Relaxed surfaces of RbDy2CuS4 (Cmcm)

Miller indices refer to the conventional cell with roughly a = 4.0 Å, b = 13.8 Å, c = 13.7 Å. A slab's termination, or an adsorbate's site, needn't be the most stable one. Unless it was free, the lattice is the bulk crystal's, which may come from another functional.

A (130) slab (8 Cu, 16 Dy, 8 Rb and 32 S atoms), relaxed in r2SCAN+rVV10:
64
Lattice="9.0164 0 0 0 13.6556 0 0 0 27.8303" pbc="T T F"
Rb 5.297 10.242 8.364
Cu 1.701 10.242 8.504
S 2.65 8.21 8.628
S 2.65 12.273 8.628
S 8.473 10.242 8.65
Dy 0.11 7.724 9.378
Dy 0.11 12.76 9.378
S 6.436 6.868 9.584
S 6.436 13.615 9.584
Dy 3.803 0.738 9.852
S 4.251 3.414 9.878
Dy 3.803 6.09 9.852
S 1.17 1.479 10.081
Rb 7.501 3.414 10.068
S 1.17 5.348 10.081
Cu 2.15 3.414 10.896
Cu 8.133 10.242 10.979
Rb 2.795 10.242 11.495
S 5.906 10.242 11.614
S 0.134 8.375 11.897
S 0.134 12.108 11.897
Dy 6.522 7.686 12.168
Dy 6.522 12.798 12.168
S 3.835 0.006 12.435
S 3.835 6.821 12.435
Dy 1.152 0.886 12.694
Dy 1.152 5.942 12.694
S 7.593 1.517 13.023
S 7.593 5.311 13.023
S 1.806 3.414 13.226
Rb 4.954 3.414 13.164
Cu 8.579 3.414 13.902
Cu 5.512 10.242 13.929
S 3.268 10.242 14.604
Rb 0.12 10.242 14.667
S 6.498 8.345 14.808
S 6.498 12.139 14.808
Dy 3.922 7.714 15.136
Dy 3.922 12.77 15.136
S 1.239 6.834 15.396
S 1.239 13.649 15.396
Dy 7.569 0.858 15.663
Dy 7.569 5.97 15.663
S 4.941 1.547 15.933
S 4.941 5.281 15.933
S 8.185 3.414 16.217
Rb 2.28 3.414 16.335
Cu 5.958 3.414 16.851
Cu 2.925 10.242 16.934
S 3.905 8.307 17.749
S 3.905 12.176 17.749
Rb 6.59 10.242 17.763
Dy 1.272 7.566 17.978
S 0.824 10.242 17.953
Dy 1.272 12.917 17.978
S 7.655 0.041 18.247
S 7.655 6.787 18.247
Dy 4.965 0.896 18.453
Dy 4.965 5.932 18.453
S 2.425 1.382 19.202
S 5.617 3.414 19.18
S 2.425 5.446 19.202
Cu 3.374 3.414 19.327
Rb 8.794 3.414 19.466

A (130) slab (16 Cu, 32 Dy, 16 Rb and 64 S atoms), relaxed in r2SCAN+rVV10 with the first 52 atoms held:
128
Lattice="13.6556 0 0 0 18.0328 0 0 0 27.2892" pbc="T T F"
Rb 10.242 6.285 11.468
Rb 10.242 15.301 11.468
S 10.242 3.121 11.606
S 10.242 12.137 11.606
S 8.324 8.93 11.782
S 12.16 8.93 11.782
S 8.324 17.946 11.782
S 12.16 17.946 11.782
Dy 7.674 2.509 12.138
Dy 12.809 2.509 12.138
Dy 7.674 11.526 12.138
Dy 12.809 11.526 12.138
S 0 5.183 12.427
S 6.828 5.183 12.427
S 0 14.2 12.427
S 6.828 14.2 12.427
Dy 0.846 7.857 12.715
Dy 5.981 7.857 12.715
Dy 0.846 16.874 12.715
Dy 5.981 16.874 12.715
S 1.496 1.437 13.072
S 5.332 1.437 13.072
S 1.496 10.453 13.072
S 5.332 10.453 13.072
S 3.414 7.246 13.248
S 3.414 16.262 13.248
Rb 3.414 4.082 13.385
Rb 3.414 13.099 13.385
Cu 3.414 0.455 13.927
Cu 10.242 3.487 13.904
Cu 3.414 9.471 13.927
Cu 10.242 12.503 13.904
Rb 10.242 8.876 14.445
Rb 10.242 17.893 14.445
S 10.242 5.712 14.583
S 10.242 14.729 14.583
S 8.324 2.505 14.758
S 12.16 2.505 14.758
S 8.324 11.522 14.758
S 12.16 11.522 14.758
Dy 7.674 5.101 15.115
Dy 12.809 5.101 15.115
Dy 7.674 14.117 15.115
Dy 12.809 14.117 15.115
S 0 7.775 15.404
S 6.828 7.775 15.404
S 0 16.791 15.404
S 6.828 16.791 15.404
Dy 0.846 1.433 15.692
Dy 5.981 1.433 15.692
Dy 0.846 10.449 15.692
Dy 5.981 10.449 15.692
Rb 10.242 3.748 8.369
Rb 10.242 12.764 8.369
Cu 10.242 7.327 8.462
Cu 10.242 16.344 8.462
S 10.242 0.561 8.561
S 8.189 6.403 8.595
S 12.294 6.403 8.595
S 10.242 9.577 8.561
S 8.189 15.419 8.595
S 12.294 15.419 8.595
Cu 3.414 6.758 9.115
Cu 3.414 15.775 9.115
S 3.414 4.626 9.214
S 3.414 13.642 9.214
Dy 7.725 8.975 9.277
Dy 12.758 8.975 9.277
Dy 7.725 17.992 9.277
Dy 12.758 17.992 9.277
S 6.854 2.599 9.508
S 13.629 2.599 9.508
S 6.854 11.616 9.508
S 13.629 11.616 9.508
Dy 0.716 5.186 9.792
Dy 6.112 5.186 9.792
Dy 0.716 14.203 9.792
Dy 6.112 14.203 9.792
S 1.538 7.87 9.946
S 5.29 7.87 9.946
S 1.538 16.886 9.946
S 5.29 16.886 9.946
Rb 3.414 1.695 10.141
Rb 3.414 10.711 10.141
Cu 10.242 0.916 10.899
Cu 10.242 9.932 10.899
Cu 3.414 7.784 11.202
Cu 3.414 16.801 11.202
S 1.546 4.071 15.924
S 5.282 4.071 15.924
S 1.546 13.087 15.924
S 5.282 13.087 15.924
S 3.414 0.794 16.205
S 3.414 9.811 16.205
Rb 3.414 6.691 16.701
Rb 3.414 15.708 16.701
Cu 3.414 3.022 16.863
Cu 10.242 6.093 16.906
Cu 3.414 12.039 16.863
Cu 10.242 15.109 16.906
S 8.312 5.081 17.662
S 12.171 5.081 17.662
S 8.312 14.098 17.662
S 12.171 14.098 17.662
Rb 10.242 2.416 17.777
Rb 10.242 11.433 17.777
S 10.242 8.205 17.884
S 10.242 17.221 17.884
Dy 7.598 7.735 18.014
Dy 12.886 7.735 18.014
Dy 7.598 16.751 18.014
Dy 12.886 16.751 18.014
S 0.003 1.378 18.208
S 6.825 1.378 18.208
S 0.003 10.395 18.208
S 6.825 10.395 18.208
Dy 0.937 4.104 18.497
Dy 5.891 4.104 18.497
Dy 0.937 13.12 18.497
Dy 5.891 13.12 18.497
S 3.414 3.389 19.127
S 3.414 12.405 19.127
S 1.211 6.611 19.252
S 5.617 6.611 19.252
S 1.211 15.627 19.252
S 5.617 15.627 19.252
Rb 3.414 0.139 19.592
Rb 3.414 9.156 19.592

A (001) slab (2 Cu, 4 Dy, 2 Rb and 8 S atoms), relaxed in r2SCAN+rVV10 with the first 6 atoms held:
16
Lattice="3.9469 0 0 1.9735 6.8003 0 0 0 27.6377" pbc="T T F"
Rb 3.947 1.46 12.86
Cu 1.973 4.551 12.86
S 3.947 5.784 12.86
S 1.973 3.249 14.778
Dy 3.947 4.973 15.427
S 0 0 16.274
S 3.947 3.43 7.951
Dy 1.973 1.929 8.798
S 0 0 9.46
Dy 3.947 4.986 10.21
S 1.973 3.26 10.993
Dy 1.973 1.82 17.133
S 3.947 3.587 17.787
Cu 3.947 1.955 19.388
Rb 1.973 5.314 19.701
S 1.973 1.053 19.769

A (131) slab (8 Cu, 16 Dy, 8 Rb and 32 S atoms), relaxed in r2SCAN+rVV10 with the first 24 atoms held:
64
Lattice="9.0164 0 0 2.5917 13.9763 0 0 0 27.7673" pbc="T T F"
S 1.771 1.893 11.672
Dy 1.159 4.515 11.699
Rb 4.934 1.863 11.806
S 7.58 3.804 11.909
S 9.103 10.75 12.102
Cu 8.561 1.748 12.335
Dy 6.507 11.309 12.589
S 3.833 12.074 13.051
Dy 10.176 12.84 13.513
Cu 5.53 8.424 13.767
S 7.58 13.398 14
S 6.511 6.368 14.194
Rb 9.157 8.309 14.296
Dy 3.915 5.657 14.404
S 3.304 8.279 14.43
S 1.241 4.769 14.505
S 8.195 1.259 14.58
Dy 7.584 3.881 14.607
Rb 2.343 1.229 14.715
S 4.988 3.17 14.817
S 6.511 10.116 15.011
Cu 5.97 1.114 15.244
Dy 3.915 10.675 15.497
S 10.258 11.44 15.96
S 2.628 7.652 8.124
Rb 5.283 9.648 8.3
Cu 10.691 9.652 8.441
S 4.289 2.803 8.547
S 8.452 9.611 8.581
Rb 7.446 2.791 8.695
S 6.459 6.134 8.806
Dy 9.137 6.981 8.768
Dy 3.829 5.321 8.924
S 1.157 4.512 9.021
S 2.642 11.599 9.007
Cu 2.436 2.67 9.69
Dy 9.095 11.919 9.801
S 6.42 12.666 10.256
Dy 3.835 13.329 10.686
Cu 8.115 9.081 10.84
S 7.631 0.083 11.049
S 9.149 7.063 11.366
Rb 2.79 8.975 11.375
Dy 6.525 6.312 11.502
S 5.9 8.932 11.501
S 3.82 5.467 11.631
Dy 7.578 12.221 16.458
Cu 2.881 7.726 16.636
S 4.934 12.823 16.992
S 3.921 5.724 17.099
Dy 1.296 4.966 17.191
S 7.683 4.146 17.316
Dy 5.011 3.292 17.392
Rb 6.645 7.563 17.416
S 5.634 0.661 17.522
Cu 3.422 0.698 17.688
S 9.84 7.564 17.671
S 3.939 9.37 17.833
S 2.452 2.667 18.028
Rb 8.752 0.699 18.082
Dy 10.31 10.16 18.356
S 7.65 10.783 18.74
Dy 4.946 11.298 19.099
S 2.59 11.774 19.986

A (110) slab (6 Cu, 12 Dy, 6 Rb and 24 S atoms), relaxed in r2SCAN+rVV10:
48
Lattice="7.0809 0 0 0 13.6556 0 0 0 26.705" pbc="T T F"
S 0.883 10.242 7.87
S 2.566 1.368 8.403
S 2.566 5.46 8.403
Dy 1.135 7.647 8.558
Dy 1.135 12.837 8.558
Rb 4.71 10.242 9.012
Cu 3.223 3.414 9.098
Rb 0.085 3.414 9.531
S 6.027 6.951 9.701
S 6.027 13.533 9.701
Cu 1.089 10.242 10.225
S 2.375 8.374 10.681
S 2.375 12.109 10.681
Dy 3.687 0.843 10.8
Dy 3.687 5.984 10.8
S 4.382 3.414 11.036
S 6.414 10.242 11.779
Dy 0.08 7.68 12.114
Dy 0.08 12.804 12.114
S 1.457 1.508 12.245
S 1.457 5.319 12.245
Cu 2.676 3.414 12.691
Rb 3.525 10.242 13.097
S 4.881 0 13.353
S 4.881 6.828 13.353
Rb 6.237 3.414 13.608
Cu 0.005 10.242 14.014
S 1.224 8.336 14.46
S 1.224 12.147 14.46
Dy 2.601 0.852 14.591
Dy 2.601 5.976 14.591
S 3.348 3.414 14.926
S 5.38 10.242 15.669
Dy 6.074 7.671 15.905
Dy 6.074 12.812 15.905
S 0.306 1.547 16.024
S 0.306 5.281 16.024
Cu 1.592 3.414 16.48
S 3.734 0.123 17.004
S 3.734 6.705 17.004
Rb 2.596 10.242 17.174
Cu 6.538 10.242 17.607
Rb 5.051 3.414 17.693
Dy 1.545 0.819 18.147
Dy 1.545 6.009 18.147
S 0.114 8.196 18.302
S 0.114 12.287 18.302
S 1.798 3.414 18.835
